Relaxed structures from a DFT study of the reaction O-Hf(NEtMe)3* + H2O → O-Hf(NEtMe)2(OH)* + HNEtMe (co-reactant's ligand exchange; following O-H* + Hf(NEtMe)4 → O-Hf(NEtMe)3* + HNEtMe; the grafted Hf is bonded to two O of the surface) on hydroxylated monoclinic HfO2(-111), with 2.3 terminal OH and 2.3 bridging OH per nm²

They can include metastable forms and reference structures, such as a clean host or a free molecule. Learned potentials proposed many of the starting structures, and made any amorphous part.

A slab (C9H37Hf37N3O79), relaxed in r2SCAN+rVV10 with the first 45 atoms held:
165
Lattice="11.8704 0 0 -4.9449 11.0328 0 0 0 30" pbc="T T F"
H 5.751 0.775 6.004
H 0.148 4.439 6
H 6.411 8.122 6.001
O 6.536 0.742 6.556
O 0.933 4.409 6.553
O 7.196 8.091 6.554
H 7.313 2.317 6.789
H 1.708 5.995 6.787
H -3.897 9.674 6.787
O 7.827 3.063 7.194
O 2.221 6.74 7.193
O -3.384 10.418 7.194
O 10.59 0.437 7.717
O 4.985 4.115 7.717
O -0.62 7.793 7.717
O 4.18 0.523 7.891
O -1.425 4.201 7.891
O 4.84 7.878 7.891
O 1.743 1.992 8.309
Hf 9.5 2.307 8.263
O 8.008 5.67 8.308
Hf 3.895 5.984 8.263
O 2.403 9.348 8.307
Hf -1.71 9.662 8.263
Hf 6.26 0.164 8.485
O 8.253 0.694 8.528
Hf 3.756 2.563 8.468
Hf 0.655 3.841 8.484
O 2.648 4.372 8.528
Hf -1.849 6.241 8.467
Hf 6.92 7.519 8.484
O -2.957 8.05 8.527
Hf 4.416 9.918 8.467
Hf 0.508 0.409 8.787
Hf 6.774 4.087 8.787
Hf 1.168 7.764 8.787
O 5.817 2.116 9.188
O 0.213 5.793 9.187
O 6.478 9.47 9.187
O -0.556 2.245 9.378
O 5.71 5.923 9.378
O 0.104 9.6 9.378
O 8.502 3.201 9.728
O 2.897 6.879 9.728
O -2.708 10.556 9.728
O 3.695 2.764 10.432
O -1.902 6.456 10.437
O 4.365 10.126 10.431
O 6.604 0.147 10.795
O 1.016 3.823 10.798
O 7.287 7.513 10.796
O 0.207 0.292 10.941
O 6.471 3.981 10.939
O 0.867 7.662 10.951
Hf 5.478 1.984 11.305
Hf -0.12 5.665 11.318
Hf 6.159 9.33 11.292
Hf -0.264 2.279 11.532
Hf 6 5.967 11.529
O 4.217 0.409 11.621
O -1.382 4.083 11.588
O 4.877 7.777 11.581
Hf 0.386 9.644 11.604
O 9.625 1.674 11.661
Hf 8.517 3.49 11.736
O 4.025 5.366 11.683
Hf 2.9 7.179 11.741
O -1.584 9.033 11.697
Hf -2.69 10.84 11.757
Hf 8.359 0.118 11.967
Hf 2.775 3.795 11.989
Hf -2.813 7.457 12.014
O 8.044 5.474 12.338
O 1.772 1.779 12.356
O 2.427 9.165 12.351
O 7.232 1.944 12.5
O 1.636 5.634 12.515
O -3.974 9.304 12.533
O 5.203 10.348 12.849
O 4.54 2.977 12.856
O -1.061 6.635 12.881
O 6.009 6.3 13.546
O -0.289 2.533 13.565
O 0.361 9.908 13.647
O 8.838 3.487 13.866
O 3.205 7.226 13.894
O -2.396 10.861 13.977
O 8.031 0.004 14.081
O 2.421 3.679 14.075
O -3.156 7.346 14.13
Hf 7.741 5.362 14.439
Hf 1.463 1.681 14.477
Hf 2.104 9.05 14.477
Hf 7.597 1.955 14.735
O 6.518 3.808 14.781
O 0.003 5.045 14.808
Hf 1.989 5.613 14.778
O 6.252 8.764 14.768
Hf -3.651 9.287 14.775
Hf 5.135 10.575 14.806
O 5.605 1.419 14.852
Hf 4.481 3.254 14.866
O 0.224 0.099 15.001
Hf -1.265 3.443 15.036
Hf -1.101 6.826 14.952
Hf 4.984 7.173 15.001
O 0.925 7.442 14.993
Hf -0.633 10.925 15.228
O 9.631 1.564 15.436
O 4.063 5.304 15.381
O 3.228 1.721 15.51
O 9.479 5.248 15.513
O -1.511 8.913 15.485
O 3.916 9.031 15.566
O 0.422 2.679 16.095
O 6.648 6.338 16.109
O 1.187 10.091 16.105
H 0.955 3.431 16.469
H 7.169 7.072 16.499
H 1.694 10.798 16.54
O 1.785 4.944 16.717
O -3.782 8.714 16.748
O 7.29 1.766 16.795
H 1.716 0.458 17.13
H 6.015 2.753 17.114
O 5.209 3.355 17.068
H 5.57 4.254 17.091
H 2.622 4.829 17.177
H 8.1 1.779 17.314
N -0.961 6.88 17.323
H 0.481 8.436 17.296
H -0.721 4.797 17.525
Hf -2.069 8.725 17.606
N -1.274 10.774 17.551
H 1.137 6.875 17.719
H 3.097 2.497 17.804
H -2.333 5.411 17.89
C 0.261 7.516 17.852
C 2.413 0.448 17.972
C -1.269 5.611 18.026
H 5.14 1.036 18.412
H 0.616 10.356 18.413
C 4.738 0.026 18.531
C 2.559 1.865 18.504
H 1.56 2.28 18.65
H -3.026 10.886 18.76
H 7.681 7.285 18.934
H 0.174 7.752 18.924
H 6.7 9.499 19.42
H 3.076 1.889 19.464
C -0.923 5.54 19.506
N -2.588 8.468 19.588
H -0.581 10.976 19.558
H 0.154 5.566 19.677
C 7.994 7.823 19.837
H -1.293 4.592 19.902
H -1.392 6.349 20.065
C 6.881 8.79 20.231
H 5.95 8.252 20.43
H 8.116 7.057 20.62
H -0.892 9.128 20.635
C -1.936 8.863 20.817
H 7.139 9.352 21.13
H -2.409 9.73 21.3
H -1.938 8.045 21.554

A slab (C9H37Hf37N3O79), relaxed in r2SCAN+rVV10 with the first 45 atoms held:
165
Lattice="11.8704 0 0 -4.9449 11.0328 0 0 0 30" pbc="T T F"
H 5.751 0.775 6.004
H 0.148 4.439 6
H 6.411 8.122 6.001
O 6.536 0.742 6.556
O 0.933 4.409 6.553
O 7.196 8.091 6.554
H 7.313 2.317 6.789
H 1.708 5.995 6.787
H -3.897 9.674 6.787
O 7.827 3.063 7.194
O 2.221 6.74 7.193
O -3.384 10.418 7.194
O 10.59 0.437 7.717
O 4.985 4.115 7.717
O -0.62 7.793 7.717
O 4.18 0.523 7.891
O -1.425 4.201 7.891
O 4.84 7.878 7.891
O 1.743 1.992 8.309
Hf 9.5 2.307 8.263
O 8.008 5.67 8.308
Hf 3.895 5.984 8.263
O 2.403 9.348 8.307
Hf -1.71 9.662 8.263
Hf 6.26 0.164 8.485
O 8.253 0.694 8.528
Hf 3.756 2.563 8.468
Hf 0.655 3.841 8.484
O 2.648 4.372 8.528
Hf -1.849 6.241 8.467
Hf 6.92 7.519 8.484
O -2.957 8.05 8.527
Hf 4.416 9.918 8.467
Hf 0.508 0.409 8.787
Hf 6.774 4.087 8.787
Hf 1.168 7.764 8.787
O 5.817 2.116 9.188
O 0.213 5.793 9.187
O 6.478 9.47 9.187
O -0.556 2.245 9.378
O 5.71 5.923 9.378
O 0.104 9.6 9.378
O 8.502 3.201 9.728
O 2.897 6.879 9.728
O -2.708 10.556 9.728
O 3.702 2.76 10.429
O -1.907 6.461 10.438
O 4.362 10.126 10.436
O 6.617 0.145 10.797
O 1.006 3.828 10.781
O 7.285 7.51 10.808
O 0.207 0.293 10.943
O 6.476 3.979 10.939
O 0.864 7.664 10.949
Hf 5.502 1.97 11.288
Hf -0.13 5.668 11.315
Hf 6.144 9.339 11.311
Hf -0.269 2.278 11.526
Hf 6 5.967 11.533
O 4.225 0.415 11.614
O -1.392 4.086 11.584
O 4.879 7.769 11.599
Hf 0.39 9.643 11.602
O 9.629 1.675 11.681
Hf 8.511 3.485 11.745
O 4.019 5.365 11.662
Hf 2.898 7.178 11.743
O -1.583 9.031 11.697
Hf -2.682 10.843 11.748
Hf 8.378 0.107 12.002
Hf 2.758 3.811 11.953
Hf -2.817 7.452 12.02
O 1.781 1.79 12.329
O 8.038 5.47 12.359
O 2.425 9.159 12.359
O 7.229 1.938 12.515
O 1.622 5.634 12.5
O -3.962 9.306 12.531
O 4.564 3.014 12.826
O -1.07 6.631 12.89
O 5.196 10.322 12.871
O -0.258 2.599 13.544
O 5.985 6.233 13.564
O 0.354 9.904 13.64
O 8.797 3.492 13.887
O 3.199 7.183 13.89
O 2.428 3.694 14.035
O -2.356 10.886 13.957
O -3.168 7.35 14.149
O 3.101 11.026 14.112
Hf 1.479 1.703 14.44
Hf 7.726 5.349 14.474
Hf 2.099 9.034 14.483
Hf -3.643 9.324 14.723
O 0.242 0.127 14.834
O 5.602 1.432 14.819
Hf 7.599 1.934 14.801
Hf 4.504 3.26 14.771
O 0.002 5.057 14.836
Hf 1.986 5.604 14.782
O 6.263 8.752 14.788
Hf 5.121 10.56 14.896
Hf -1.272 3.451 15.016
O 6.517 3.789 14.999
Hf -1.111 6.833 14.96
Hf 4.981 7.158 15.017
O 0.914 7.437 15.001
Hf -0.606 10.933 15.217
O 9.675 1.597 15.423
O 4.067 5.265 15.407
O 3.253 1.764 15.486
O 9.48 5.254 15.509
O -1.551 8.931 15.494
O 3.896 8.963 15.554
O 0.413 2.652 16.099
O 6.671 6.382 16.113
O 1.183 10.082 16.08
H 0.944 3.403 16.476
H 7.17 7.116 16.508
H 1.707 10.818 16.49
O 1.782 4.937 16.722
O 7.368 1.355 16.754
O -3.827 9.026 16.793
H 6.616 9.969 17.13
O 5.826 10.573 17.106
H 11.144 0.432 17.174
H 8.196 1.291 17.24
H 2.632 4.846 17.163
H 1.905 0.752 17.259
H 0.484 8.403 17.285
N -1.05 6.935 17.354
H -0.765 4.864 17.59
Hf -2.088 8.837 17.607
N -1.174 10.837 17.574
H 3.709 2.567 17.71
H 1.045 6.809 17.727
H -2.416 5.435 17.842
C 0.215 7.509 17.858
C 2.661 0.691 18.045
C -1.37 5.665 18.047
H 5.441 0.877 18.38
H 0.669 10.168 18.401
C 3.064 2.103 18.456
C -0.05 10.974 18.529
H 2.165 2.716 18.553
H 2.175 0.22 18.914
H 0.161 7.765 18.927
H 7.15 8.974 19.12
H 3.585 2.115 19.414
C -1.13 5.622 19.548
H 7.458 6.559 19.532
N -2.689 8.756 19.586
H -0.418 10.951 19.561
H -0.071 5.695 19.803
H -1.492 4.665 19.93
C 7.769 8.656 19.962
H -1.674 6.415 20.058
C 7.342 7.249 20.372
H -0.794 8.861 20.512
H 6.294 7.238 20.679
C -1.856 8.872 20.768
H 7.562 9.358 20.785
H 7.937 6.869 21.205
H -2.056 9.811 21.308
H -2.018 8.053 21.483

A slab (C9H37Hf37N3O79), relaxed in r2SCAN+rVV10 with the first 45 atoms held:
165
Lattice="11.8704 0 0 -4.9449 11.0328 0 0 0 30" pbc="T T F"
H 5.751 0.775 6.004
H 0.148 4.439 6
H 6.411 8.122 6.001
O 6.536 0.742 6.556
O 0.933 4.409 6.553
O 7.196 8.091 6.554
H 7.313 2.317 6.789
H 1.708 5.995 6.787
H -3.897 9.674 6.787
O 7.827 3.063 7.194
O 2.221 6.74 7.193
O -3.384 10.418 7.194
O 10.59 0.437 7.717
O 4.985 4.115 7.717
O -0.62 7.793 7.717
O 4.18 0.523 7.891
O -1.425 4.201 7.891
O 4.84 7.878 7.891
O 1.743 1.992 8.309
Hf 9.5 2.307 8.263
O 8.008 5.67 8.308
Hf 3.895 5.984 8.263
O 2.403 9.348 8.307
Hf -1.71 9.662 8.263
Hf 6.26 0.164 8.485
O 8.253 0.694 8.528
Hf 3.756 2.563 8.468
Hf 0.655 3.841 8.484
O 2.648 4.372 8.528
Hf -1.849 6.241 8.467
Hf 6.92 7.519 8.484
O -2.957 8.05 8.527
Hf 4.416 9.918 8.467
Hf 0.508 0.409 8.787
Hf 6.774 4.087 8.787
Hf 1.168 7.764 8.787
O 5.817 2.116 9.188
O 0.213 5.793 9.187
O 6.478 9.47 9.187
O -0.556 2.245 9.378
O 5.71 5.923 9.378
O 0.104 9.6 9.378
O 8.502 3.201 9.728
O 2.897 6.879 9.728
O -2.708 10.556 9.728
O 3.701 2.757 10.43
O -1.908 6.459 10.438
O 4.361 10.123 10.438
O 6.616 0.145 10.797
O 1.006 3.827 10.783
O 7.283 7.511 10.808
O 0.208 0.293 10.943
O 6.475 3.976 10.939
O 0.864 7.665 10.948
Hf 5.502 1.969 11.287
Hf -0.13 5.668 11.316
Hf 6.143 9.34 11.314
Hf -0.269 2.277 11.528
Hf 6.001 5.964 11.53
O 4.225 0.415 11.618
O -1.39 4.085 11.588
O 4.88 7.768 11.609
Hf 0.389 9.643 11.602
O 9.627 1.675 11.675
Hf 8.512 3.484 11.745
O 4.017 5.364 11.658
Hf 2.897 7.178 11.741
O -1.583 9.033 11.697
Hf -2.682 10.846 11.748
Hf 8.379 0.106 12.005
Hf 2.757 3.808 11.956
Hf -2.816 7.452 12.018
O 1.779 1.789 12.337
O 8.041 5.47 12.355
O 2.423 9.159 12.361
O 7.229 1.935 12.518
O 1.624 5.635 12.499
O -3.961 9.309 12.529
O 4.565 3.013 12.827
O -1.069 6.636 12.886
O 5.201 10.333 12.875
O -0.267 2.579 13.548
O 5.98 6.205 13.56
O 0.35 9.903 13.642
O 8.794 3.496 13.886
O 3.196 7.188 13.889
O 2.426 3.693 14.037
O -2.372 10.884 13.962
O -3.17 7.342 14.146
O 3.099 11.016 14.115
Hf 1.47 1.702 14.456
Hf 7.728 5.342 14.472
Hf 2.097 9.038 14.485
O 6.255 8.737 14.738
Hf -3.652 9.316 14.72
O 5.6 1.428 14.825
Hf 7.599 1.932 14.798
Hf 4.504 3.258 14.771
O 0 5.059 14.817
Hf 1.983 5.608 14.779
O 0.237 0.116 14.903
Hf 5.134 10.573 14.903
Hf -1.269 3.447 15.024
O 6.518 3.784 15.008
Hf -1.113 6.829 14.958
Hf 4.981 7.15 14.997
O 0.91 7.441 15.001
Hf -0.615 10.931 15.215
O 9.669 1.594 15.403
O 4.064 5.263 15.405
O 3.252 1.763 15.489
O 9.481 5.25 15.516
O -1.559 8.93 15.491
O 3.889 8.957 15.581
O 0.431 2.688 16.081
O 6.668 6.39 16.108
O 1.176 10.085 16.085
H 0.955 3.442 16.46
H 7.179 7.134 16.473
H 1.703 10.825 16.486
O 1.773 4.972 16.727
O 7.387 1.346 16.754
O -3.846 8.968 16.78
H 6.609 9.823 17.126
O 5.725 10.291 17.127
H 1.835 0.675 17.247
H 8.226 1.312 17.223
H 2.622 4.872 17.167
N -1.045 6.936 17.344
H 0.459 8.434 17.283
H 5.09 9.649 17.468
H -0.78 4.863 17.596
Hf -2.096 8.826 17.6
N -1.205 10.826 17.575
H 3.541 2.568 17.706
H 1.047 6.858 17.752
H -2.418 5.454 17.872
C 0.199 7.54 17.863
C 2.59 0.642 18.035
C -1.366 5.676 18.056
H 5.392 0.938 18.318
H 0.66 10.234 18.405
C 2.932 2.066 18.457
C -0.075 11.029 18.509
H 2.004 2.63 18.569
H 2.111 0.152 18.898
H 0.117 7.807 18.929
H 7.48 7.652 18.958
H 3.462 2.094 19.409
H 4.517 0.007 19.546
C -1.093 5.639 19.553
N -2.655 8.64 19.58
H 6.776 9.942 19.708
H -0.027 5.691 19.78
H -1.464 4.691 19.948
C 7.893 8.093 19.872
H -1.604 6.45 20.071
C 6.899 9.118 20.414
H 7.99 7.264 20.592
H 5.923 8.657 20.582
H -0.881 9.163 20.58
C -1.94 8.991 20.789
H -2.325 9.903 21.269
H 7.232 9.535 21.366
H -1.996 8.186 21.537

A slab (C9H37Hf37N3O79), relaxed in r2SCAN+rVV10 with the first 45 atoms held:
165
Lattice="11.8704 0 0 -4.9449 11.0328 0 0 0 30" pbc="T T F"
H 5.751 0.775 6.004
H 0.148 4.439 6
H 6.411 8.122 6.001
O 6.536 0.742 6.556
O 0.933 4.409 6.553
O 7.196 8.091 6.554
H 7.313 2.317 6.789
H 1.708 5.995 6.787
H -3.897 9.674 6.787
O 7.827 3.063 7.194
O 2.221 6.74 7.193
O -3.384 10.418 7.194
O 10.59 0.437 7.717
O 4.985 4.115 7.717
O -0.62 7.793 7.717
O 4.18 0.523 7.891
O -1.425 4.201 7.891
O 4.84 7.878 7.891
O 1.743 1.992 8.309
Hf 9.5 2.307 8.263
O 8.008 5.67 8.308
Hf 3.895 5.984 8.263
O 2.403 9.348 8.307
Hf -1.71 9.662 8.263
Hf 6.26 0.164 8.485
O 8.253 0.694 8.528
Hf 3.756 2.563 8.468
Hf 0.655 3.841 8.484
O 2.648 4.372 8.528
Hf -1.849 6.241 8.467
Hf 6.92 7.519 8.484
O -2.957 8.05 8.527
Hf 4.416 9.918 8.467
Hf 0.508 0.409 8.787
Hf 6.774 4.087 8.787
Hf 1.168 7.764 8.787
O 5.817 2.116 9.188
O 0.213 5.793 9.187
O 6.478 9.47 9.187
O -0.556 2.245 9.378
O 5.71 5.923 9.378
O 0.104 9.6 9.378
O 8.502 3.201 9.728
O 2.897 6.879 9.728
O -2.708 10.556 9.728
O 3.702 2.76 10.429
O -1.907 6.461 10.438
O 4.362 10.126 10.436
O 6.617 0.145 10.797
O 1.006 3.828 10.782
O 7.284 7.51 10.808
O 0.207 0.293 10.943
O 6.476 3.979 10.939
O 0.864 7.664 10.949
Hf 5.502 1.97 11.288
Hf -0.13 5.668 11.315
Hf 6.144 9.339 11.311
Hf -0.269 2.278 11.526
Hf 6 5.966 11.532
O 4.225 0.415 11.614
O -1.392 4.086 11.583
O 4.879 7.769 11.6
Hf 0.39 9.644 11.602
O 9.629 1.675 11.68
Hf 8.511 3.485 11.745
O 4.019 5.365 11.661
Hf 2.897 7.177 11.743
O -1.582 9.032 11.698
Hf -2.682 10.844 11.748
Hf 8.378 0.107 12.002
Hf 2.757 3.811 11.954
Hf -2.816 7.452 12.021
O 1.781 1.79 12.33
O 8.039 5.47 12.359
O 2.425 9.159 12.36
O 7.228 1.937 12.515
O 1.622 5.634 12.5
O -3.962 9.306 12.53
O 4.564 3.014 12.827
O -1.07 6.632 12.89
O 5.196 10.322 12.871
O -0.258 2.598 13.545
O 5.984 6.231 13.563
O 0.354 9.905 13.64
O 8.797 3.49 13.887
O 3.198 7.182 13.89
O 2.428 3.694 14.037
O -2.357 10.886 13.957
O 3.101 11.025 14.113
O -3.168 7.35 14.15
Hf 1.48 1.703 14.441
Hf 7.726 5.348 14.473
Hf 2.099 9.034 14.483
Hf -3.644 9.325 14.724
O 0.242 0.127 14.837
O 5.602 1.432 14.821
Hf 7.6 1.934 14.802
Hf 4.504 3.26 14.772
O 0.002 5.057 14.836
Hf 1.985 5.604 14.785
O 6.262 8.751 14.783
Hf 5.121 10.559 14.896
Hf -1.272 3.451 15.017
O 6.517 3.789 15.001
Hf -1.112 6.832 14.962
Hf 4.981 7.158 15.015
O 0.913 7.438 15.003
Hf -0.606 10.932 15.216
O 9.676 1.596 15.423
O 4.067 5.264 15.409
O 3.253 1.763 15.49
O 9.48 5.252 15.508
O -1.549 8.933 15.494
O 3.896 8.963 15.554
O 0.414 2.653 16.1
O 6.672 6.384 16.111
O 1.182 10.082 16.08
H 0.943 3.405 16.477
H 7.175 7.123 16.493
H 1.709 10.817 16.489
O 1.78 4.943 16.726
O 7.372 1.356 16.754
O -3.83 9.021 16.788
H 6.609 9.955 17.142
O 5.822 10.565 17.109
H 11.146 0.422 17.175
H 8.2 1.295 17.24
H 2.63 4.854 17.167
H 1.898 0.737 17.266
N -1.059 6.934 17.347
H 0.474 8.404 17.286
H -0.793 4.864 17.604
Hf -2.088 8.841 17.605
N -1.174 10.836 17.581
H 3.685 2.57 17.717
H -2.438 5.449 17.846
H 1.029 6.818 17.764
C 0.194 7.518 17.868
C 2.655 0.684 18.051
C -1.391 5.674 18.052
H 5.451 0.901 18.332
H 0.681 10.193 18.403
C 3.044 2.1 18.463
C -0.036 11.003 18.516
H 2.138 2.703 18.556
H 2.172 0.21 18.921
H 0.115 7.788 18.933
H 7.37 7.89 19.007
H 3.561 2.117 19.422
C -1.153 5.639 19.555
N -2.66 8.698 19.585
H -0.388 11.011 19.553
H -0.093 5.691 19.808
H 6.886 10.207 19.805
H -1.534 4.692 19.942
C 7.851 8.271 19.914
H -1.678 6.45 20.059
C 6.972 9.372 20.504
H 7.896 7.425 20.62
H -0.83 9.086 20.55
H 5.967 8.994 20.701
C -1.893 8.99 20.779
H -2.201 9.925 21.27
H 7.376 9.751 21.444
H -1.993 8.188 21.527

A slab (C6H28Hf37N2O79), relaxed in r2SCAN+rVV10 with the first 45 atoms held:
152
Lattice="11.8704 0 0 -4.9449 11.0328 0 0 0 30" pbc="T T F"
H 5.751 0.775 6.004
H 0.148 4.439 6
H 6.411 8.122 6.001
O 6.536 0.742 6.556
O 0.933 4.409 6.553
O 7.196 8.091 6.554
H 7.313 2.317 6.789
H 1.708 5.995 6.787
H -3.897 9.674 6.787
O 7.827 3.063 7.194
O 2.221 6.74 7.193
O -3.384 10.418 7.194
O 10.59 0.437 7.717
O 4.985 4.115 7.717
O -0.62 7.793 7.717
O 4.18 0.523 7.891
O -1.425 4.201 7.891
O 4.84 7.878 7.891
O 1.743 1.992 8.309
Hf 9.5 2.307 8.263
O 8.008 5.67 8.308
Hf 3.895 5.984 8.263
O 2.403 9.348 8.307
Hf -1.71 9.662 8.263
Hf 6.26 0.164 8.485
O 8.253 0.694 8.528
Hf 3.756 2.563 8.468
Hf 0.655 3.841 8.484
O 2.648 4.372 8.528
Hf -1.849 6.241 8.467
Hf 6.92 7.519 8.484
O -2.957 8.05 8.527
Hf 4.416 9.918 8.467
Hf 0.508 0.409 8.787
Hf 6.774 4.087 8.787
Hf 1.168 7.764 8.787
O 5.817 2.116 9.188
O 0.213 5.793 9.187
O 6.478 9.47 9.187
O -0.556 2.245 9.378
O 5.71 5.923 9.378
O 0.104 9.6 9.378
O 8.502 3.201 9.728
O 2.897 6.879 9.728
O -2.708 10.556 9.728
O 3.695 2.757 10.429
O -1.908 6.455 10.443
O 4.363 10.116 10.432
O 6.608 0.143 10.785
O 1.003 3.828 10.788
O 7.287 7.507 10.807
O 0.208 0.291 10.94
O 6.473 3.981 10.936
O 0.863 7.66 10.946
Hf 5.493 1.975 11.289
Hf -0.132 5.668 11.323
Hf 6.157 9.328 11.294
Hf -0.269 2.276 11.535
Hf 6.001 5.962 11.538
O 4.225 0.414 11.63
O -1.386 4.082 11.607
O 4.885 7.772 11.612
Hf 0.39 9.634 11.587
O 9.624 1.674 11.665
Hf 8.511 3.485 11.747
O 4.018 5.367 11.662
Hf 2.901 7.179 11.744
O -1.584 9.033 11.697
Hf -2.687 10.847 11.75
Hf 8.358 0.116 11.976
Hf 2.753 3.809 11.96
Hf -2.811 7.449 12.032
O 1.774 1.789 12.343
O 8.037 5.464 12.365
O 2.434 9.156 12.351
O 7.227 1.942 12.496
O 1.627 5.639 12.504
O -3.963 9.307 12.532
O 4.557 3.022 12.824
O 5.209 10.359 12.84
O -1.067 6.636 12.9
O -0.281 2.537 13.565
O 5.977 6.214 13.569
O 0.371 9.88 13.617
O 8.798 3.476 13.896
O 3.197 7.199 13.907
O 2.419 3.686 14.038
O -2.389 10.896 13.962
O 3.093 11.024 14.078
O -3.173 7.328 14.151
Hf 1.474 1.697 14.482
Hf 7.728 5.34 14.486
Hf 2.105 9.032 14.497
O 6.249 8.749 14.722
Hf -3.66 9.302 14.747
O 5.595 1.427 14.756
Hf 7.591 1.925 14.803
Hf 4.497 3.265 14.775
O -0.004 5.04 14.816
Hf 1.98 5.603 14.787
Hf 5.137 10.566 14.799
O 0.229 0.101 14.973
Hf -1.272 3.428 15.041
O 6.512 3.782 15.005
Hf -1.114 6.815 14.987
Hf 4.989 7.154 15.018
O 0.915 7.427 15.033
Hf -0.6 10.925 15.134
O 9.665 1.556 15.43
O 4.063 5.266 15.403
O -1.519 8.923 15.433
O 3.255 1.787 15.536
O 9.479 5.227 15.54
O 3.927 9.013 15.564
O 0.441 2.673 16.086
O 6.673 6.395 16.105
O 1.165 10.067 16.073
H 0.968 3.422 16.473
H 7.182 7.137 16.489
H 1.653 10.8 16.523
O 7.32 1.379 16.749
O 1.786 4.933 16.722
O -3.814 8.813 16.748
H 2.638 4.856 17.161
O -1.237 10.802 17.206
H 8.129 1.347 17.266
N -1.136 6.989 17.385
H -0.87 4.202 17.511
H 0.48 8.375 17.534
Hf -2.083 8.925 17.533
H 3.368 0.592 17.57
H 9.07 5.803 17.823
H 0.939 6.715 17.837
C 0.136 7.438 18
C -1.819 6.009 18.255
C -1.076 4.7 18.459
H -0.105 4.847 18.933
H -1.668 4.024 19.08
H 0.016 7.597 19.082
H -1.981 6.463 19.245
H 6.954 10.378 19.361
H 7.713 8.025 19.451
N -2.423 9.188 19.54
H -0.614 10.132 20.022
C -3.697 8.767 20.115
C 7.181 9.909 20.32
C -1.559 9.848 20.495
H 6.249 9.54 20.754
H -2.001 10.765 20.908
H -4.291 10.673 20.989
H -3.517 8.25 21.071
H -1.32 9.192 21.346

A slab (C6H28Hf37N2O79), relaxed in r2SCAN+rVV10 with the first 45 atoms held:
152
Lattice="11.8704 0 0 -4.9449 11.0328 0 0 0 30" pbc="T T F"
H 5.751 0.775 6.004
H 0.148 4.439 6
H 6.411 8.122 6.001
O 6.536 0.742 6.556
O 0.933 4.409 6.553
O 7.196 8.091 6.554
H 7.313 2.317 6.789
H 1.708 5.995 6.787
H -3.897 9.674 6.787
O 7.827 3.063 7.194
O 2.221 6.74 7.193
O -3.384 10.418 7.194
O 10.59 0.437 7.717
O 4.985 4.115 7.717
O -0.62 7.793 7.717
O 4.18 0.523 7.891
O -1.425 4.201 7.891
O 4.84 7.878 7.891
O 1.743 1.992 8.309
Hf 9.5 2.307 8.263
O 8.008 5.67 8.308
Hf 3.895 5.984 8.263
O 2.403 9.348 8.307
Hf -1.71 9.662 8.263
Hf 6.26 0.164 8.485
O 8.253 0.694 8.528
Hf 3.756 2.563 8.468
Hf 0.655 3.841 8.484
O 2.648 4.372 8.528
Hf -1.849 6.241 8.467
Hf 6.92 7.519 8.484
O -2.957 8.05 8.527
Hf 4.416 9.918 8.467
Hf 0.508 0.409 8.787
Hf 6.774 4.087 8.787
Hf 1.168 7.764 8.787
O 5.817 2.116 9.188
O 0.213 5.793 9.187
O 6.478 9.47 9.187
O -0.556 2.245 9.378
O 5.71 5.923 9.378
O 0.104 9.6 9.378
O 8.502 3.201 9.728
O 2.897 6.879 9.728
O -2.708 10.556 9.728
O 3.695 2.757 10.429
O -1.908 6.455 10.443
O 4.364 10.117 10.433
O 6.608 0.143 10.785
O 1.003 3.828 10.787
O 7.287 7.508 10.807
O 0.208 0.291 10.94
O 6.473 3.981 10.936
O 0.863 7.66 10.946
Hf 5.493 1.975 11.289
Hf -0.132 5.668 11.324
Hf 6.158 9.328 11.294
Hf -0.269 2.275 11.535
Hf 6.001 5.962 11.538
O 4.225 0.413 11.629
O -1.386 4.082 11.607
O 4.885 7.772 11.611
Hf 0.39 9.633 11.587
O 9.624 1.674 11.665
Hf 8.512 3.485 11.747
O 4.018 5.367 11.663
Hf 2.901 7.179 11.744
O -1.584 9.032 11.697
Hf -2.687 10.847 11.75
Hf 8.358 0.116 11.976
Hf 2.753 3.809 11.96
Hf -2.812 7.449 12.033
O 1.774 1.789 12.342
O 8.037 5.464 12.365
O 2.434 9.156 12.35
O 7.227 1.942 12.495
O 1.627 5.639 12.504
O -3.963 9.307 12.533
O 4.557 3.022 12.824
O 5.209 10.357 12.841
O -1.068 6.636 12.9
O -0.28 2.537 13.565
O 5.978 6.215 13.569
O 0.369 9.877 13.618
O 8.798 3.476 13.896
O 3.198 7.199 13.907
O 2.42 3.686 14.038
O -2.388 10.895 13.962
O 3.093 11.024 14.078
O -3.174 7.328 14.152
Hf 1.474 1.697 14.482
Hf 7.728 5.34 14.486
Hf 2.105 9.032 14.496
O 6.25 8.749 14.727
Hf -3.658 9.303 14.749
O 5.595 1.426 14.757
Hf 7.591 1.925 14.802
Hf 4.497 3.265 14.775
O -0.004 5.04 14.816
Hf 1.979 5.604 14.786
Hf 5.137 10.567 14.8
O 0.229 0.101 14.971
Hf -1.271 3.428 15.04
O 6.512 3.781 15.004
Hf -1.115 6.815 14.987
Hf 4.989 7.154 15.019
O 0.915 7.427 15.032
Hf -0.6 10.924 15.134
O 9.665 1.555 15.429
O 4.063 5.266 15.402
O -1.521 8.921 15.436
O 3.256 1.788 15.536
O 9.478 5.228 15.539
O 3.927 9.013 15.564
O 0.442 2.672 16.084
O 6.672 6.392 16.105
O 1.165 10.067 16.073
H 0.966 3.422 16.474
H 7.181 7.132 16.494
H 1.654 10.8 16.523
O 7.321 1.379 16.749
O 1.788 4.934 16.722
O -3.813 8.821 16.757
H 2.642 4.855 17.156
O -1.239 10.799 17.203
H 8.131 1.348 17.265
N -1.132 6.985 17.383
H -0.971 4.134 17.498
H 0.478 8.379 17.533
Hf -2.086 8.923 17.541
H 3.379 0.589 17.576
H 9.074 5.805 17.849
H 0.948 6.719 17.818
C 0.141 7.436 17.993
C -1.801 5.997 18.256
C -1.071 4.679 18.438
H -0.056 4.817 18.812
H -1.618 4.041 19.135
H 0.03 7.582 19.077
H -1.934 6.445 19.252
H 7.42 8.78 19.423
N -2.419 9.201 19.55
H -0.503 9.997 19.889
C -3.718 9.044 20.193
C -1.41 9.737 20.444
H -4.039 10.012 20.611
H 8.404 7.014 20.916
H -1.763 10.653 20.941
H -1.113 9.032 21.233
C 8.113 7.994 21.3
H 7.104 7.913 21.709
H -3.088 8.248 22.122
